Relaxed structures from a DFT study of thiophene adsorbed on dried amorphous SiO2, with strained, exposed Si and 1.4 free OH per nm²

They can include metastable forms and reference structures, such as a clean host or a free molecule. Learned potentials proposed many of the starting structures, and made any amorphous part.

A slab (C4H12O58SSi29), relaxed in r2SCAN+rVV10 with the first 34 atoms held:
104
Lattice="12.0481 0 0 -0.1842 12.0409 0 0 0 31" pbc="T T F"
H 6.495 8.504 5
H 1.397 2.37 5.221
H 5.891 4.253 5.189
H 11.44 11.547 5.236
O 0.269 11.591 5.618
O 0.771 2.226 5.933
O 8.161 3.645 6.092
H 10.633 4.226 6.212
Si 6.606 3.958 6.436
Si 6.571 8.685 6.449
Si 0.771 0.764 6.654
O 7.192 10.182 6.744
H 2.94 4.14 6.884
Si 9.444 3.98 7.027
O 5.941 2.668 7.147
O 7.549 7.546 7.092
O 5.076 8.57 7.086
O 2.237 0.405 7.21
O 6.488 5.182 7.481
O 9.145 0.083 7.704
O 11.695 0.874 7.784
O 9.067 5.368 7.81
O 3.884 10.753 7.875
O 9.703 2.679 7.951
Si 7.654 6.183 7.968
Si 7.948 10.878 8
Si 3.326 0.06 8.346
Si 10.2 1.178 8.301
Si 4.285 9.267 8.312
O 8.806 9.659 8.647
O 2.967 8.441 8.835
O 6.863 11.426 9.101
O 5.329 9.28 9.562
O 2.308 11.819 9.685
Si 2.979 4.289 8.353
O 3.067 5.882 8.516
Si 5.342 2.505 8.634
O 4.483 1.143 8.652
O 4.336 3.697 9.008
O 1.746 3.628 9.198
O 6.593 2.639 9.648
O 7.398 6.397 9.555
Si 2.856 7.038 9.595
O 10.46 1.075 9.87
O 1.399 6.792 10.261
Si 9.11 9.519 10.277
O 9.165 3.241 10.552
O 4.094 7.118 10.656
O 10.526 10.16 10.727
Si 7.071 11.616 10.683
Si 7.73 2.512 10.765
Si 1.369 3.317 10.758
O 9.013 7.989 10.785
O 8.114 0.933 10.866
Si 10.454 2.294 10.925
O 11.811 3.153 10.877
Si 5.052 8.416 10.95
Si 7.741 6.998 11.023
O 7.953 10.331 11.082
Si 2.028 0.29 11.162
O 2.097 1.931 11.232
O 6.447 7.854 11.519
O 0.312 11.911 11.493
O 5.792 11.909 11.646
O 1.788 4.627 11.658
Si 1.206 6.165 11.751
O 4.307 9.375 12.008
Si 11.335 10.757 12.01
O 7.197 2.96 12.196
O 8.067 5.887 12.156
O 10.217 1.591 12.34
O 11.748 6.107 12.344
O 2.824 11.633 12.256
H 4.337 5.767 12.562
O 0.227 9.56 12.565
O 1.943 7.318 12.658
Si 3.609 10.428 13.021
O 10.259 11.327 13.141
Si 9.329 0.514 13.226
Si 6.268 0.055 13.281
H 4.403 3.251 13.324
O 7.699 11.698 13.314
Si 1.201 8.574 13.413
C 4.349 5.439 13.591
Si 7.524 2.642 13.759
Si 8.277 5.691 13.779
Si 11.427 6.333 13.948
O 2.476 9.548 13.871
O 4.854 11.155 13.864
O 6.253 1.55 13.991
C 4.389 4.123 13.958
O 9.828 6.103 14.109
O 8.812 1.735 14.241
O 7.854 4.159 14.277
O 0.104 7.77 14.363
O 7.399 6.739 14.627
H 4.243 7.391 14.633
C 4.311 6.313 14.708
H 6.469 6.522 14.783
O 0.157 5.245 14.866
H 11.795 4.385 14.978
S 4.398 3.948 15.661
C 4.342 5.639 15.902
H 4.318 6.046 16.9

A slab (C4H12O58SSi29), relaxed in r2SCAN+rVV10 with the first 34 atoms held:
104
Lattice="12.0481 0 0 -0.1842 12.0409 0 0 0 31" pbc="T T F"
H 6.495 8.504 5
H 1.397 2.37 5.221
H 5.891 4.253 5.189
H 11.44 11.547 5.236
O 0.269 11.591 5.618
O 0.771 2.226 5.933
O 8.161 3.645 6.092
H 10.633 4.226 6.212
Si 6.606 3.958 6.436
Si 6.571 8.685 6.449
Si 0.771 0.764 6.654
O 7.192 10.182 6.744
H 2.94 4.14 6.884
Si 9.444 3.98 7.027
O 5.941 2.668 7.147
O 7.549 7.546 7.092
O 5.076 8.57 7.086
O 2.237 0.405 7.21
O 6.488 5.182 7.481
O 9.145 0.083 7.704
O 11.695 0.874 7.784
O 9.067 5.368 7.81
O 3.884 10.753 7.875
O 9.703 2.679 7.951
Si 7.654 6.183 7.968
Si 7.948 10.878 8
Si 3.326 0.06 8.346
Si 10.2 1.178 8.301
Si 4.285 9.267 8.312
O 8.806 9.659 8.647
O 2.967 8.441 8.835
O 6.863 11.426 9.101
O 5.329 9.28 9.562
O 2.308 11.819 9.685
Si 2.991 4.282 8.363
O 3.065 5.876 8.535
Si 5.353 2.497 8.63
O 4.485 1.14 8.655
O 4.354 3.694 9.013
O 1.764 3.619 9.218
O 7.38 6.415 9.546
O 6.655 2.612 9.575
Si 2.869 7.04 9.608
O 10.417 1.048 9.876
Si 9.159 9.518 10.249
O 1.42 6.8 10.299
O 10.629 10.082 10.586
O 9.188 3.207 10.664
O 4.11 7.118 10.663
Si 7.107 11.611 10.689
Si 7.714 2.533 10.77
Si 1.369 3.29 10.77
O 9.028 7.994 10.772
O 11.816 3.102 10.869
O 8.076 0.959 10.959
Si 10.47 2.223 10.988
Si 7.74 7.028 10.996
Si 5.053 8.423 10.953
O 8.053 10.371 11.081
Si 2.038 0.277 11.167
O 2.107 1.915 11.252
O 6.469 7.903 11.522
O 0.329 11.874 11.474
O 1.766 4.602 11.689
O 5.837 11.806 11.684
Si 1.203 6.143 11.768
Si 11.348 10.694 11.915
O 4.297 9.364 12.018
O 7.03 3.095 12.096
O 8.061 5.916 12.123
O 11.732 6.109 12.347
O 2.835 11.627 12.267
O 10.353 1.479 12.393
O 0.257 9.496 12.478
O 1.949 7.247 12.733
Si 3.617 10.422 13.031
O 10.177 11.164 12.955
Si 6.291 0.034 13.309
Si 9.397 0.479 13.336
Si 1.202 8.558 13.393
O 7.715 11.683 13.478
Si 7.395 2.724 13.635
Si 8.207 5.721 13.74
O 6.183 1.581 13.897
Si 11.37 6.352 13.932
O 2.463 9.541 13.873
O 4.854 11.14 13.895
O 8.72 1.898 14.022
O 9.77 6.126 14.095
O 7.689 4.234 14.232
H 7.299 7.664 14.368
O 0.068 7.792 14.36
O 7.233 6.726 14.557
O -0.014 5.201 14.88
H 1.536 2.246 15.073
H 11.022 2.835 15.14
C 0.745 1.528 15.238
C 11.485 1.871 15.274
H 0.831 5.42 15.276
C 0.968 0.123 15.418
H 1.764 11.707 15.425
S 10.5 0.469 15.562
C 11.688 11.455 15.576
H 11.552 10.394 15.718

A slab (C4H12O58SSi29), relaxed in r2SCAN+rVV10 with the first 34 atoms held:
104
Lattice="12.0481 0 0 -0.1842 12.0409 0 0 0 31" pbc="T T F"
H 6.495 8.504 5
H 1.397 2.37 5.221
H 5.891 4.253 5.189
H 11.44 11.547 5.236
O 0.269 11.591 5.618
O 0.771 2.226 5.933
O 8.161 3.645 6.092
H 10.633 4.226 6.212
Si 6.606 3.958 6.436
Si 6.571 8.685 6.449
Si 0.771 0.764 6.654
O 7.192 10.182 6.744
H 2.94 4.14 6.884
Si 9.444 3.98 7.027
O 5.941 2.668 7.147
O 7.549 7.546 7.092
O 5.076 8.57 7.086
O 2.237 0.405 7.21
O 6.488 5.182 7.481
O 9.145 0.083 7.704
O 11.695 0.874 7.784
O 9.067 5.368 7.81
O 3.884 10.753 7.875
O 9.703 2.679 7.951
Si 7.654 6.183 7.968
Si 7.948 10.878 8
Si 3.326 0.06 8.346
Si 10.2 1.178 8.301
Si 4.285 9.267 8.312
O 8.806 9.659 8.647
O 2.967 8.441 8.835
O 6.863 11.426 9.101
O 5.329 9.28 9.562
O 2.308 11.819 9.685
Si 2.98 4.289 8.353
O 3.073 5.882 8.518
Si 5.342 2.504 8.634
O 4.484 1.142 8.651
O 4.335 3.696 9.009
O 1.745 3.629 9.195
O 6.594 2.638 9.646
O 7.396 6.399 9.555
Si 2.855 7.038 9.595
O 10.46 1.075 9.87
O 1.394 6.793 10.252
Si 9.108 9.52 10.278
O 9.165 3.242 10.55
O 4.088 7.12 10.663
O 10.523 10.163 10.727
Si 7.07 11.617 10.683
Si 7.73 2.513 10.764
Si 1.368 3.319 10.755
O 9.011 7.99 10.786
O 8.114 0.934 10.868
Si 10.454 2.295 10.924
O 11.81 3.155 10.874
Si 7.738 6.999 11.023
Si 5.049 8.419 10.95
O 7.95 10.331 11.083
Si 2.028 0.291 11.162
O 2.095 1.933 11.23
O 6.442 7.852 11.52
O 0.311 11.912 11.493
O 5.79 11.913 11.645
O 1.782 4.632 11.653
Si 1.196 6.169 11.742
O 4.307 9.379 12.009
Si 11.332 10.76 12.01
O 7.196 2.964 12.193
O 8.063 5.884 12.154
O 10.218 1.596 12.34
O 11.739 6.112 12.334
O 2.823 11.634 12.256
O 1.935 7.322 12.648
O 0.218 9.561 12.567
H 4.308 5.931 12.69
Si 3.607 10.429 13.023
H 4.431 3.339 13.106
O 10.255 11.332 13.14
Si 9.326 0.52 13.224
Si 6.264 0.059 13.279
O 7.696 11.703 13.314
Si 1.196 8.576 13.412
C 4.287 5.423 13.64
Si 7.517 2.647 13.756
Si 8.273 5.693 13.777
C 4.345 4.081 13.888
Si 11.424 6.33 13.941
O 2.47 9.551 13.867
O 4.851 11.16 13.864
O 6.251 1.554 13.99
O 9.827 6.092 14.107
O 8.808 1.744 14.238
O 7.836 4.166 14.279
O 0.1 7.767 14.359
O 7.411 6.76 14.617
O 0.164 5.241 14.849
H 6.47 6.595 14.758
H 11.81 4.375 14.95
S 4.11 6.314 15.094
C 4.264 3.776 15.273
H 4.296 2.771 15.67
C 4.144 4.893 16.051
H 4.059 4.961 17.123

A slab (C4H12O58SSi29), relaxed in r2SCAN+rVV10 with the first 34 atoms held:
104
Lattice="12.0481 0 0 -0.1842 12.0409 0 0 0 31" pbc="T T F"
H 6.495 8.504 5
H 1.397 2.37 5.221
H 5.891 4.253 5.189
H 11.44 11.547 5.236
O 0.269 11.591 5.618
O 0.771 2.226 5.933
O 8.161 3.645 6.092
H 10.633 4.226 6.212
Si 6.606 3.958 6.436
Si 6.571 8.685 6.449
Si 0.771 0.764 6.654
O 7.192 10.182 6.744
H 2.94 4.14 6.884
Si 9.444 3.98 7.027
O 5.941 2.668 7.147
O 7.549 7.546 7.092
O 5.076 8.57 7.086
O 2.237 0.405 7.21
O 6.488 5.182 7.481
O 9.145 0.083 7.704
O 11.695 0.874 7.784
O 9.067 5.368 7.81
O 3.884 10.753 7.875
O 9.703 2.679 7.951
Si 7.654 6.183 7.968
Si 7.948 10.878 8
Si 3.326 0.06 8.346
Si 10.2 1.178 8.301
Si 4.285 9.267 8.312
O 8.806 9.659 8.647
O 2.967 8.441 8.835
O 6.863 11.426 9.101
O 5.329 9.28 9.562
O 2.308 11.819 9.685
Si 2.98 4.291 8.354
O 3.072 5.884 8.517
Si 5.342 2.504 8.634
O 4.484 1.142 8.652
O 4.337 3.697 9.009
O 1.748 3.634 9.203
O 6.595 2.638 9.646
O 7.396 6.4 9.553
Si 2.857 7.038 9.597
O 10.462 1.078 9.87
O 1.399 6.787 10.262
Si 9.11 9.52 10.277
O 9.166 3.242 10.552
O 4.093 7.119 10.661
O 10.525 10.163 10.727
Si 7.071 11.617 10.682
Si 7.731 2.512 10.764
Si 1.372 3.32 10.763
O 9.015 7.99 10.784
O 8.115 0.933 10.867
Si 10.457 2.296 10.926
O 11.813 3.156 10.88
Si 7.741 6.999 11.02
Si 5.052 8.417 10.95
O 7.953 10.331 11.082
Si 2.029 0.291 11.162
O 2.099 1.933 11.232
O 6.448 7.855 11.519
O 0.311 11.915 11.492
O 5.791 11.91 11.645
O 1.791 4.629 11.668
Si 1.203 6.166 11.754
O 4.309 9.376 12.01
Si 11.334 10.762 12.009
O 8.067 5.881 12.147
O 7.195 2.961 12.193
O 10.217 1.594 12.34
O 2.822 11.631 12.256
O 11.746 6.106 12.35
O 0.226 9.566 12.566
O 1.938 7.325 12.655
H 4.33 6.067 12.807
Si 3.609 10.428 13.021
H 4.512 3.469 13.127
O 10.257 11.33 13.14
Si 9.328 0.517 13.225
Si 6.267 0.057 13.279
O 7.698 11.7 13.313
Si 1.198 8.579 13.413
Si 7.522 2.645 13.756
C 4.334 5.576 13.77
Si 8.271 5.696 13.772
C 4.429 4.174 13.942
O 2.477 9.549 13.874
O 4.853 11.158 13.865
O 6.253 1.551 13.99
Si 11.418 6.341 13.952
O 9.816 6.121 14.11
O 8.809 1.738 14.24
O 7.857 4.162 14.272
O 0.1 7.776 14.363
O 7.369 6.74 14.6
H 6.424 6.543 14.671
O 0.138 5.254 14.879
H 11.767 4.399 15.001
C 4.218 6.245 14.963
H 4.09 7.305 15.126
C 4.389 3.804 15.261
H 4.446 2.809 15.673
S 4.23 5.16 16.287

A slab (C4H12O58SSi29), relaxed in r2SCAN+rVV10 with the first 34 atoms held:
104
Lattice="12.0481 0 0 -0.1842 12.0409 0 0 0 31" pbc="T T F"
H 6.495 8.504 5
H 1.397 2.37 5.221
H 5.891 4.253 5.189
H 11.44 11.547 5.236
O 0.269 11.591 5.618
O 0.771 2.226 5.933
O 8.161 3.645 6.092
H 10.633 4.226 6.212
Si 6.606 3.958 6.436
Si 6.571 8.685 6.449
Si 0.771 0.764 6.654
O 7.192 10.182 6.744
H 2.94 4.14 6.884
Si 9.444 3.98 7.027
O 5.941 2.668 7.147
O 7.549 7.546 7.092
O 5.076 8.57 7.086
O 2.237 0.405 7.21
O 6.488 5.182 7.481
O 9.145 0.083 7.704
O 11.695 0.874 7.784
O 9.067 5.368 7.81
O 3.884 10.753 7.875
O 9.703 2.679 7.951
Si 7.654 6.183 7.968
Si 7.948 10.878 8
Si 3.326 0.06 8.346
Si 10.2 1.178 8.301
Si 4.285 9.267 8.312
O 8.806 9.659 8.647
O 2.967 8.441 8.835
O 6.863 11.426 9.101
O 5.329 9.28 9.562
O 2.308 11.819 9.685
Si 2.927 4.263 8.372
Si 5.333 2.517 8.623
O 3.013 5.857 8.557
O 4.497 1.136 8.66
O 4.293 3.675 9.015
O 1.692 3.573 9.217
O 6.652 2.739 9.528
O 7.396 6.436 9.542
Si 2.869 7.04 9.622
O 10.368 1.002 9.879
Si 9.198 9.57 10.255
O 1.451 6.783 10.363
O 10.705 10.041 10.582
Si 7.679 2.638 10.745
O 9.207 3.202 10.729
O 4.127 7.126 10.658
Si 7.11 11.663 10.684
Si 1.338 3.208 10.781
O 9.031 8.052 10.772
O 7.96 1.064 10.928
Si 5.067 8.43 10.949
Si 10.405 2.113 11.047
O 11.803 2.927 11
Si 7.759 7.076 10.978
O 8.152 10.501 11.094
Si 2.074 0.247 11.177
O 2.144 1.875 11.253
O 6.484 7.927 11.511
O 0.38 11.805 11.488
O 1.765 4.51 11.678
O 5.82 11.817 11.672
Si 1.254 6.053 11.802
Si 11.629 10.441 11.856
O 6.96 3.293 12.013
O 4.361 9.377 12.037
O 8.088 5.969 12.098
O 0.69 9.271 12.097
O 11.769 6.052 12.345
O 2.865 11.602 12.273
O 10.147 1.27 12.407
O 2.083 7.043 12.818
Si 3.653 10.416 13.045
O 10.637 10.618 13.125
Si 6.188 0.179 13.274
Si 1.373 8.436 13.311
O 7.614 11.925 13.541
Si 9.151 0.848 13.63
Si 7.185 2.997 13.583
Si 8.195 5.897 13.721
O 6.047 1.763 13.784
Si 11.39 6.382 13.911
O 2.569 9.452 13.875
O 4.835 11.229 13.906
O 8.561 2.303 14.075
O 9.78 6.141 14.085
O 7.397 4.512 14.196
O 0.084 7.854 14.205
O 7.468 7.132 14.475
H 6.509 7.154 14.461
C 10.699 10.834 14.559
C 10.261 0.151 14.934
O 0.092 5.38 14.944
H 10.088 10.031 14.976
H 11.754 4.512 15.082
C 0.04 10.848 15.111
S 11.633 1.331 15.256
H 0.597 9.944 15.285
C 0.707 0.019 15.404
H 1.712 0.236 15.743
H 9.725 0.039 15.88
